Relaxed point defects in Ag3InGa2Se6 (I-4)

Each is one defect in a periodic cell, named by the atoms that it adds and removes. Nearby atoms may have rearranged, and its site needn't be the most stable one. Unless it was free, the lattice is the bulk crystal's, which may come from another functional.

Cr in place of one Ga atom (Ag24CrGa15In8Se48, charge +3, atomic moments summing to 1.9 μB), relaxed in r2SCAN+rVV10:
96
Lattice="0 12.0545 0 12.0545 0 0 3.0136 3.0136 -16.8429" pbc="T T T"
Ag 3.006 3.046 -16.787
Ag 3.053 8.989 -16.765
Ga 6.011 12.059 -16.836
Se 7.548 4.678 -15.521
Se 10.542 7.357 -15.518
Se 7.538 10.728 -15.503
Se 13.566 10.715 -15.481
Se 4.515 13.396 -15.466
Se 10.541 13.375 -15.504
Se 13.559 4.747 -15.445
Se 4.545 7.295 -15.44
Ga 9.041 6.023 -14.162
Ag 6.065 3.021 -14.135
Ag 12.068 2.968 -14.148
Cr 2.992 6.066 -14.139
Ag 12.009 9.045 -14.143
Ag 6.016 9.073 -14.137
Ga 3.003 12.053 -14.128
Ga 9.027 12.056 -14.132
Se 4.337 4.603 -12.849
Se 10.447 4.587 -12.819
Se 7.633 7.451 -12.819
Se 13.705 7.488 -12.825
Se 4.401 10.621 -12.769
Se 10.417 10.625 -12.769
Se 7.655 13.496 -12.765
Se 13.682 13.499 -12.768
Ag 6.015 5.981 -11.356
Ag 12.069 6.049 -11.357
In 9.059 3.031 -11.253
In 9.018 9.021 -11.272
Ag 6.046 12.046 -11.302
Ag 12.045 12.065 -11.312
In 3.011 3.015 -11.219
In 3.028 9.053 -11.221
Se 7.435 4.443 -9.798
Se 13.454 4.456 -9.791
Se 4.622 7.588 -9.799
Se 10.652 7.609 -9.82
Se 7.435 10.441 -9.782
Se 13.451 10.462 -9.794
Se 4.627 13.649 -9.781
Se 10.64 13.653 -9.772
Ga 6.041 3.016 -8.422
Ga 12.054 3.024 -8.419
Ag 3.016 6.021 -8.394
Ag 9.046 6.041 -8.419
Ga 6.018 9.016 -8.425
Ga 12.04 9.03 -8.437
Ag 3.011 12.046 -8.414
Ag 9.029 12.045 -8.418
Se 1.425 1.611 -7.068
Se 7.458 1.61 -7.059
Se 4.613 4.415 -7.06
Se 10.634 4.434 -7.066
Se 1.422 7.646 -7.066
Se 7.451 7.631 -7.056
Se 4.609 10.443 -7.074
Se 10.628 10.443 -7.081
In 6.029 6.023 -5.587
In 12.055 6.038 -5.595
In 6.037 12.045 -5.601
In 12.061 12.044 -5.609
Ag 3.027 3.006 -5.507
Ag 9.052 3.031 -5.51
Ag 3.028 9.042 -5.513
Ag 9.051 9.045 -5.511
Se 4.466 1.384 -4.063
Se 10.487 1.386 -4.079
Se 1.58 4.641 -4.068
Se 4.459 7.421 -4.055
Se 10.496 7.433 -4.057
Se 1.563 10.651 -4.059
Se 7.602 4.635 -4.047
Se 7.599 10.656 -4.05
Ag 6.039 2.999 -2.69
Ag 12.058 3.012 -2.724
Ga 3.007 6.038 -2.708
Ga 9.056 6.035 -2.716
Ag 6.034 9.028 -2.678
Ag 12.064 9.034 -2.652
Ga 9.054 12.049 -2.721
Ga 3.008 12.05 -2.728
Se 1.664 1.491 -1.362
Se 4.35 4.532 -1.351
Se 10.397 4.536 -1.351
Se 4.326 10.544 -1.355
Se 7.714 1.483 -1.347
Se 1.669 7.5 -1.309
Se 7.73 7.527 -1.348
Se 10.389 10.582 -1.32
Ga 3.03 2.988 -0.044
Ga 9.034 3.031 -0.04
Ag 6.035 6.043 -0.004
Ga 9.057 9.038 -0.002
Ag 6.035 12.02 -0.017

Cr in place of one Ga atom (Ag24CrGa15In8Se48, charge +1, atomic moments summing to 1.8 μB), relaxed in r2SCAN+rVV10:
96
Lattice="0 12.0545 0 12.0545 0 0 3.0136 3.0136 -16.8429" pbc="T T T"
Ag 15.035 3.037 -16.795
Ag 3.057 9.015 -16.793
Ga 12.064 12.047 -16.837
Ga 6.02 12.059 -16.837
Se 7.542 4.696 -15.511
Se 13.56 4.754 -15.456
Se 4.525 7.3 -15.455
Se 10.542 7.35 -15.507
Se 7.539 10.731 -15.501
Se 13.569 10.713 -15.482
Se 4.513 13.388 -15.479
Se 10.542 13.37 -15.498
Ga 9.038 6.023 -14.153
Ag 6.063 3.013 -14.131
Ag 12.067 2.985 -14.145
Cr 2.998 6.045 -14.145
Ag 12.016 9.039 -14.137
Ag 6.023 9.06 -14.143
Ga 3.012 12.05 -14.135
Ga 9.038 12.049 -14.133
Se 4.345 4.597 -12.844
Se 10.438 4.588 -12.812
Se 7.639 7.452 -12.806
Se 13.719 7.471 -12.826
Se 4.394 10.609 -12.784
Se 10.412 10.613 -12.773
Se 7.665 13.486 -12.77
Se 13.69 13.493 -12.779
Ag 12.058 6.061 -11.351
In 9.062 3.016 -11.258
Ag 6.013 5.973 -11.347
In 9.018 9.03 -11.26
Ag 6.029 12.039 -11.307
Ag 12.044 12.058 -11.313
In 3.005 3.006 -11.231
In 3.028 9.049 -11.227
Se 7.438 4.428 -9.804
Se 13.459 4.453 -9.803
Se 4.625 7.597 -9.803
Se 10.642 7.617 -9.809
Se 7.438 10.446 -9.78
Se 13.459 10.451 -9.794
Se 4.623 13.657 -9.79
Se 10.647 13.659 -9.778
Ga 6.034 3.016 -8.426
Ga 12.059 3.027 -8.432
Ag 3.016 6.024 -8.393
Ag 9.034 6.03 -8.408
Ga 6.025 9.025 -8.435
Ga 12.048 9.031 -8.438
Ag 3.011 12.055 -8.406
Ag 9.036 12.058 -8.4
Se 1.418 1.617 -7.071
Se 7.445 1.616 -7.06
Se 4.619 4.414 -7.06
Se 10.641 4.426 -7.071
Se 1.415 7.644 -7.069
Se 7.44 7.635 -7.061
Se 4.617 10.442 -7.076
Se 10.639 10.438 -7.077
In 6.032 6.023 -5.589
In 12.059 6.032 -5.601
In 6.034 12.05 -5.601
In 12.056 12.049 -5.611
Ag 3.022 3.006 -5.499
Ag 9.05 3.022 -5.501
Ag 3.02 9.045 -5.509
Ag 9.045 9.04 -5.503
Se 4.467 1.378 -4.054
Se 10.494 1.381 -4.066
Se 1.575 4.648 -4.065
Se 4.461 7.416 -4.058
Se 10.5 7.419 -4.057
Se 1.566 10.67 -4.063
Se 7.603 10.672 -4.056
Se 7.603 4.644 -4.047
Ag 6.032 3.008 -2.678
Ag 12.06 3.017 -2.693
Ga 3.015 6.035 -2.716
Ga 9.056 6.035 -2.717
Ag 6.036 9.038 -2.682
Ag 12.066 9.045 -2.668
Ga 3.014 12.051 -2.718
Ga 9.055 12.053 -2.717
Se 7.736 7.532 -1.354
Se 4.325 10.542 -1.358
Se 1.676 1.485 -1.348
Se 7.723 1.485 -1.342
Se 4.34 4.539 -1.345
Se 10.387 4.541 -1.344
Se 1.682 7.511 -1.326
Se 10.377 10.566 -1.328
Ga 3.031 2.992 -0.039
Ga 9.028 3.034 -0.039
Ag 6.041 6.046 0
Ag 6.02 12.028 -0.004

Cr in place of one Ga atom (Ag24CrGa15In8Se48, charge -1, atomic moments summing to 3.3 μB), relaxed in r2SCAN+rVV10:
96
Lattice="0 12.0545 0 12.0545 0 0 3.0136 3.0136 -16.8429" pbc="T T T"
Ag 9.137 9.14 -16.783
Ga 6.027 12.052 -16.82
Ag 14.986 14.953 -16.771
Se 7.643 4.684 -15.62
Se 4.414 7.393 -15.558
Se 13.538 4.704 -15.5
Se 10.588 7.356 -15.495
Se 13.555 10.755 -15.476
Se 10.565 13.354 -15.472
Se 7.516 10.719 -15.449
Se 4.555 13.387 -15.433
Ag 6.104 3.147 -14.188
Ga 9.064 5.967 -14.217
Ga 2.981 6.093 -14.191
Ag 5.972 8.952 -14.156
Ag 12.058 3.013 -14.108
Ag 12.063 9.056 -14.098
Ga 3.035 12.049 -14.13
Ga 9.022 12.058 -14.133
Se 4.366 4.612 -12.843
Se 10.437 4.592 -12.77
Se 7.682 7.426 -12.844
Se 4.405 10.596 -12.78
Se 10.41 10.628 -12.772
Se 7.642 13.523 -12.802
Se 13.693 13.479 -12.775
Se 13.649 7.455 -12.747
Ag 6.021 6.017 -11.376
In 3.026 3.037 -11.289
In 9.036 3.021 -11.263
Ag 12.035 6.017 -11.263
In 3.007 9.032 -11.26
In 9.023 9.007 -11.295
Ag 6.032 12.062 -11.335
Ag 12.051 12.054 -11.302
Se 7.426 4.438 -9.79
Se 13.481 4.418 -9.777
Se 4.631 7.621 -9.801
Se 10.612 7.629 -9.772
Se 7.442 10.446 -9.814
Se 13.466 10.449 -9.777
Se 4.618 13.67 -9.805
Se 10.632 13.659 -9.775
Ga 6.017 3.023 -8.43
Ga 12.065 3.006 -8.426
Ag 3.037 6.032 -8.404
Ag 9.032 6.002 -8.38
Ga 6.032 9.046 -8.446
Ga 12.035 9.041 -8.433
Ag 3.005 12.085 -8.42
Ag 9.008 12.057 -8.407
Se 7.422 1.618 -7.055
Se 10.668 4.418 -7.052
Se 1.4 7.626 -7.085
Se 7.437 7.647 -7.067
Se 4.627 10.473 -7.097
Se 10.636 10.46 -7.072
Se 1.424 1.621 -7.045
Se 4.607 4.409 -7.045
In 6.027 6.036 -5.593
In 12.096 6.011 -5.568
Ag 3.018 9.054 -5.579
In 5.998 12.075 -5.571
In 12.057 12.055 -5.591
Ag 9.043 3.02 -5.507
Ag 9.043 9.05 -5.507
Ag 3.014 3.019 -5.445
Se 10.509 1.406 -4.061
Se 7.581 4.639 -4.063
Se 10.489 7.402 -4.082
Se 4.458 7.456 -4.104
Se 1.567 10.632 -4.102
Se 7.601 10.692 -4.074
Se 4.429 1.358 -4.005
Se 1.604 4.675 -3.999
Ga 9.056 6.008 -2.73
Ga 3.093 6.07 -2.666
Ag 6.033 9.043 -2.694
Ag 12.062 9.027 -2.692
Ga 2.953 12.007 -2.672
Ga 9.049 12.079 -2.727
Ag 12.161 2.955 -2.629
Ag 5.941 3.07 -2.637
Se 7.712 1.52 -1.395
Se 10.385 4.511 -1.393
Se 7.753 7.543 -1.388
Se 10.342 10.537 -1.385
Se 1.616 1.331 -1.278
Se 4.411 4.673 -1.273
Se 1.695 7.546 -1.342
Se 4.341 10.527 -1.343
Cr 2.983 3.015 -0.082
Ga 9.047 3.016 -0.032
Ag 11.992 6.079 -0.005
Ga 9.045 9.04 -0.006
Ag 6.11 11.988 -0.019

Cr in place of one Ga atom (Ag24CrGa15In8Se48, charge -3, atomic moments summing to 3.3 μB), relaxed in r2SCAN+rVV10:
96
Lattice="0 12.0545 0 12.0545 0 0 3.0136 3.0136 -16.8429" pbc="T T T"
Ag 9.102 9.115 -16.822
Ag 15.036 9.081 -16.832
Ga 6.029 12.054 -16.834
Ga 12.057 12.057 -16.838
Ag 15.018 15.013 -16.829
Ag 9.06 15.06 -16.823
Se 7.605 4.665 -15.472
Se 13.542 4.702 -15.495
Se 4.446 7.377 -15.542
Se 10.566 7.352 -15.501
Se 7.512 10.716 -15.46
Se 13.557 10.744 -15.479
Se 4.534 13.391 -15.469
Se 10.545 13.371 -15.494
Ga 9.087 5.945 -14.171
Ga 2.998 6.092 -14.186
Ag 12.055 3.002 -14.121
Ag 6.07 3.052 -14.12
Ag 5.981 8.952 -14.15
Ag 12.058 9.036 -14.116
Ga 9.028 12.048 -14.147
Ga 3.036 12.051 -14.141
Se 4.378 4.619 -12.826
Se 7.696 7.433 -12.833
Se 13.66 7.464 -12.755
Se 4.413 10.606 -12.789
Se 10.428 10.63 -12.788
Se 7.66 13.476 -12.769
Se 13.697 13.483 -12.787
Se 10.488 4.594 -12.732
Ag 6.025 6.042 -11.363
In 3.03 3.041 -11.286
In 9.053 3.016 -11.267
Ag 12.077 6.039 -11.251
In 3.016 9.04 -11.262
In 9.033 9.021 -11.296
Ag 6.014 12.049 -11.308
Ag 12.053 12.065 -11.312
Se 7.428 4.433 -9.808
Se 13.487 4.413 -9.763
Se 4.626 7.624 -9.79
Se 10.619 7.634 -9.777
Se 7.448 10.445 -9.806
Se 13.464 10.457 -9.786
Se 10.636 13.649 -9.77
Se 4.612 13.669 -9.793
Ga 6.027 3.022 -8.431
Ga 12.064 2.997 -8.417
Ag 3.032 6.031 -8.404
Ag 9.029 6.009 -8.417
Ga 6.042 9.039 -8.437
Ga 12.039 9.045 -8.435
Ag 2.992 12.083 -8.423
Ag 9.01 12.057 -8.411
Se 7.433 1.622 -7.056
Se 4.618 4.416 -7.05
Se 10.654 4.422 -7.068
Se 1.399 7.632 -7.087
Se 7.454 7.643 -7.064
Se 4.633 10.48 -7.109
Se 10.635 10.46 -7.075
Se 1.424 1.622 -7.029
In 6.045 6.032 -5.586
In 12.092 6.006 -5.578
Ag 3.021 9.067 -5.604
In 12.059 12.044 -5.58
In 6.01 12.071 -5.572
Ag 3.025 3.032 -5.462
Ag 9.035 3.046 -5.517
Ag 9.048 9.061 -5.511
Se 10.467 1.388 -4.085
Se 10.477 7.395 -4.086
Se 4.46 7.473 -4.134
Se 1.563 10.612 -4.099
Se 7.592 10.677 -4.058
Se 4.421 1.348 -4.024
Se 7.577 4.63 -4.036
Se 1.597 4.672 -4.009
Ag 12.102 2.962 -2.687
Ga 9.054 6.009 -2.714
Ga 3.1 6.074 -2.697
Ag 6.015 9.038 -2.696
Ag 12.044 9.017 -2.706
Ga 2.928 12.021 -2.676
Ga 9.036 12.07 -2.711
Ag 5.928 3.043 -2.649
Se 7.702 1.517 -1.375
Se 10.387 4.515 -1.375
Se 1.698 7.544 -1.355
Se 7.747 7.547 -1.375
Se 10.346 10.538 -1.37
Se 1.624 1.403 -1.338
Se 4.393 4.664 -1.32
Se 4.334 10.547 -1.343
Cr 3.035 3.014 -0.039
Ga 9.046 3.016 -0.019

Cr in place of one Ga atom (Ag24CrGa15In8Se48, charge -2, atomic moments summing to 4 μB), loosely relaxed in r2SCAN+rVV10:
96
Lattice="0 12.0545 0 12.0545 0 0 3.0136 3.0136 -16.8429" pbc="T T T"
Cr 6.116 6.083 -16.838
Ag 9.106 9.112 -16.816
Ga 6.028 12.052 -16.834
Ag 9.079 15.038 -16.829
Se 7.637 4.646 -15.463
Se 13.541 4.699 -15.503
Se 10.571 7.348 -15.497
Se 4.428 7.381 -15.545
Se 7.513 10.714 -15.458
Se 13.558 10.745 -15.482
Se 4.533 13.389 -15.469
Se 10.552 13.36 -15.481
Ga 9.103 5.939 -14.162
Ga 2.987 6.094 -14.186
Ag 5.98 8.938 -14.16
Ag 12.054 3.01 -14.115
Ag 6.058 3.067 -14.124
Ag 12.056 9.043 -14.115
Ga 3.037 12.049 -14.141
Ga 9.025 12.046 -14.142
Se 4.365 4.617 -12.822
Se 7.698 7.427 -12.833
Se 4.409 10.596 -12.793
Se 10.419 10.622 -12.781
Se 7.656 13.48 -12.771
Se 13.694 13.477 -12.785
Se 10.494 4.59 -12.712
Se 13.648 7.461 -12.748
Ag 6.027 6.032 -11.366
In 3.021 3.034 -11.289
In 9.048 3.011 -11.266
In 3.008 9.038 -11.266
In 9.025 9.014 -11.295
Ag 6.014 12.042 -11.319
Ag 12.049 12.057 -11.309
Ag 12.077 6.037 -11.226
Se 7.426 4.427 -9.803
Se 13.492 4.405 -9.754
Se 4.623 7.622 -9.799
Se 10.611 7.635 -9.769
Se 7.443 10.442 -9.807
Se 13.464 10.454 -9.783
Se 10.634 13.648 -9.769
Se 4.613 13.667 -9.802
Ga 6.018 3.02 -8.435
Ga 12.063 2.994 -8.418
Ag 3.034 6.035 -8.396
Ag 9.028 5.998 -8.401
Ga 6.032 9.039 -8.445
Ga 12.033 9.047 -8.436
Ag 2.997 12.084 -8.424
Ag 9.007 12.053 -8.409
Se 7.422 1.616 -7.063
Se 10.658 4.416 -7.064
Se 1.392 7.631 -7.09
Se 7.444 7.641 -7.074
Se 4.631 10.477 -7.11
Se 10.634 10.461 -7.074
Se 1.42 1.614 -7.034
Se 4.613 4.41 -7.049
In 6.031 6.038 -5.593
In 12.084 6.01 -5.579
Ag 3.006 9.074 -5.598
In 12.053 12.046 -5.579
In 6.001 12.07 -5.573
Ag 3.019 3.021 -5.454
Ag 9.03 3.032 -5.518
Ag 9.043 9.052 -5.517
Se 10.474 1.395 -4.079
Se 7.579 4.641 -4.059
Se 10.482 7.403 -4.085
Se 4.462 7.487 -4.139
Se 1.561 10.627 -4.095
Se 7.594 10.679 -4.07
Se 4.429 1.352 -4.021
Se 1.593 4.676 -4.021
Ag 12.127 2.953 -2.67
Ag 5.945 3.054 -2.653
Ga 9.051 6.013 -2.725
Ga 3.095 6.086 -2.712
Ag 6.024 9.044 -2.69
Ag 12.05 9.024 -2.692
Ga 2.927 12.038 -2.667
Ga 9.036 12.071 -2.719
Se 7.7 1.513 -1.382
Se 10.378 4.506 -1.398
Se 1.697 7.54 -1.351
Se 7.748 7.543 -1.376
Se 10.346 10.546 -1.37
Se 1.672 1.442 -1.304
Se 4.411 4.688 -1.35
Se 4.329 10.547 -1.346
Ga 9.042 3.014 -0.026
Ag 11.996 6.061 -0.008
Ga 9.045 9.043 0
Ag 12.027 12.013 -0.004

Cr in place of one Ga atom (Ag24CrGa15In8Se48, atomic moments summing to 2.6 μB), relaxed in r2SCAN+rVV10:
96
Lattice="0 12.0545 0 12.0545 0 0 3.0136 3.0136 -16.8429" pbc="T T T"
Ag 15.016 3.066 -16.791
Ga 12.052 6.035 -16.832
Ag 3.086 8.98 -16.783
Se 7.572 4.683 -15.524
Se 4.54 7.256 -15.466
Se 10.519 7.362 -15.514
Se 7.525 10.732 -15.49
Se 13.583 10.71 -15.509
Se 4.5 13.379 -15.512
Se 10.558 13.363 -15.486
Se 13.576 4.785 -15.444
Ag 6.115 2.939 -14.178
Ag 12.097 3.01 -14.17
Ga 9.041 6.022 -14.153
Ag 5.995 9.029 -14.165
Ag 11.964 9.108 -14.167
Ga 3.012 12.046 -14.143
Ga 9.037 12.049 -14.135
Cr 2.991 6.087 -14.015
Se 4.457 4.514 -12.891
Se 10.431 4.576 -12.813
Se 7.646 7.454 -12.802
Se 13.565 7.558 -12.801
Se 4.387 10.602 -12.786
Se 10.401 10.637 -12.752
Se 7.671 13.463 -12.754
Se 13.695 13.49 -12.785
Ag 5.989 5.982 -11.363
In 3.058 3.026 -11.289
In 9.05 3.024 -11.26
Ag 12.031 6.03 -11.32
In 2.968 9.042 -11.261
In 9.022 9.023 -11.259
Ag 6.009 12.035 -11.302
Ag 12.062 12.062 -11.305
Se 7.429 4.435 -9.8
Se 13.487 4.432 -9.819
Se 4.605 7.617 -9.823
Se 10.63 7.624 -9.782
Se 7.436 10.445 -9.78
Se 13.46 10.466 -9.766
Se 4.615 13.655 -9.782
Se 10.646 13.665 -9.781
Ga 6.031 3.012 -8.432
Ga 12.077 3.024 -8.447
Ag 3.017 6.029 -8.41
Ag 9.026 6.023 -8.399
Ga 6.011 9.025 -8.448
Ga 12.044 9.042 -8.431
Ag 3.015 12.062 -8.392
Ag 9.037 12.06 -8.403
Se 1.418 1.622 -7.061
Se 7.445 1.618 -7.059
Se 4.619 4.418 -7.066
Se 10.654 4.42 -7.08
Se 1.41 7.64 -7.071
Se 7.428 7.64 -7.064
Se 4.618 10.44 -7.072
Se 10.636 10.446 -7.063
In 6.03 6.023 -5.591
In 12.06 6.027 -5.601
In 6.036 12.047 -5.601
In 12.055 12.058 -5.602
Ag 3.027 3.016 -5.496
Ag 9.061 3.022 -5.503
Ag 3.013 9.044 -5.513
Ag 9.042 9.033 -5.502
Se 4.468 1.376 -4.06
Se 10.499 1.389 -4.055
Se 1.568 4.643 -4.058
Se 7.609 4.648 -4.057
Se 4.457 7.415 -4.063
Se 10.498 7.412 -4.058
Se 1.568 10.673 -4.064
Se 7.606 10.675 -4.056
Ag 6.046 3.001 -2.686
Ag 12.063 3.016 -2.654
Ga 3.017 6.029 -2.715
Ga 9.057 6.028 -2.706
Ag 6.035 9.038 -2.684
Ag 12.066 9.043 -2.672
Ga 3.015 12.054 -2.713
Ga 9.055 12.058 -2.708
Se 4.352 4.532 -1.366
Se 7.731 7.533 -1.354
Se 4.33 10.543 -1.357
Se 1.698 1.484 -1.337
Se 7.734 1.494 -1.34
Se 10.371 4.54 -1.329
Se 1.683 7.507 -1.338
Se 10.379 10.567 -1.336
Ga 3.05 3.002 -0.019
Ag 6.02 6.055 -0.002
Ga 3.003 9.04 -0.004
Ga 9.058 9.034 0
Ag 6.048 12.015 -0.007

Cr in place of one Ga atom (Ag24CrGa15In8Se48, charge +2, atomic moments summing to 1.1 μB), relaxed in r2SCAN+rVV10:
96
Lattice="0 12.0545 0 12.0545 0 0 3.0136 3.0136 -16.8429" pbc="T T T"
Ga 12.057 6.026 -16.837
Ag 3.028 9.071 -16.83
Ag 9.036 15.047 -16.827
Se 4.517 7.294 -15.556
Se 13.558 4.685 -15.486
Se 7.541 4.756 -15.543
Se 10.547 7.362 -15.49
Se 7.534 10.705 -15.526
Se 13.562 10.74 -15.492
Se 4.536 13.407 -15.525
Se 10.546 13.378 -15.484
Ag 5.997 9.002 -14.167
Ga 9.025 12.041 -14.155
Ga 3.029 12.077 -14.167
Ag 6.066 3.047 -14.145
Ag 12.059 2.988 -14.1
Ga 2.993 6.001 -14.117
Ga 9.048 6.057 -14.111
Ag 12.054 9.058 -14.127
Se 4.416 4.594 -12.787
Se 10.422 4.589 -12.796
Se 7.637 7.476 -12.785
Se 13.679 7.476 -12.801
Se 4.408 10.601 -12.834
Se 10.412 10.617 -12.789
Se 7.642 13.494 -12.812
Se 13.706 13.484 -12.78
In 9.037 2.999 -11.262
Ag 6.03 6.031 -11.29
Ag 12.06 6.026 -11.317
In 3.02 9.057 -11.261
Ag 6.021 12.03 -11.337
Ag 12.061 12.04 -11.332
In 3.034 3.01 -11.243
In 9.032 9.045 -11.24
Se 7.451 4.43 -9.785
Se 13.467 4.429 -9.791
Se 4.608 7.631 -9.78
Se 10.65 7.622 -9.788
Se 7.434 10.465 -9.778
Se 13.473 10.463 -9.788
Se 4.636 13.639 -9.787
Se 10.645 13.636 -9.803
Ga 6.046 3.004 -8.427
Ga 12.047 3.002 -8.443
Ag 3.013 6.025 -8.404
Ag 9.047 6.03 -8.402
Ga 6.022 9.046 -8.419
Ga 12.066 9.039 -8.428
Ag 3.025 12.054 -8.4
Ag 9.04 12.062 -8.4
Se 1.415 1.609 -7.069
Se 4.623 4.417 -7.074
Se 10.635 4.405 -7.066
Se 1.423 7.638 -7.053
Se 7.448 7.641 -7.06
Se 10.644 10.445 -7.067
Se 7.464 1.623 -7.042
Se 4.61 10.445 -7.043
In 6.042 6.019 -5.598
In 12.058 6.015 -5.605
In 6.034 12.063 -5.599
In 12.051 12.06 -5.6
Ag 3.012 3.026 -5.535
Ag 9.057 3.024 -5.469
Ag 3.011 9.045 -5.491
Ag 9.054 9.043 -5.508
Se 4.462 1.41 -4.066
Se 1.568 4.626 -4.051
Se 4.472 7.412 -4.056
Se 10.48 7.393 -4.069
Se 7.615 10.686 -4.065
Se 10.511 1.398 -4.027
Se 7.581 4.631 -4.023
Se 1.559 10.675 -4.044
Ag 5.994 3.038 -2.651
Ga 2.999 6.048 -2.739
Ga 9.057 6.014 -2.699
Ag 6.057 9.048 -2.708
Ag 12.036 9.024 -2.7
Ga 3.04 12.045 -2.74
Ga 9.038 12.07 -2.7
Ag 12.106 2.97 -2.639
Se 1.686 7.53 -1.36
Se 7.725 7.531 -1.363
Se 4.357 10.554 -1.365
Se 10.365 10.553 -1.359
Se 1.757 1.489 -1.285
Se 7.701 1.506 -1.331
Se 4.298 4.541 -1.299
Se 10.39 4.519 -1.328
Ag 12.034 0.011 -0.01
Cr 3.027 3.022 -0.001
Ag 6.068 6.018 -0.012
Ga 3.02 9.044 -0.019
Ga 9.037 9.049 -0.003
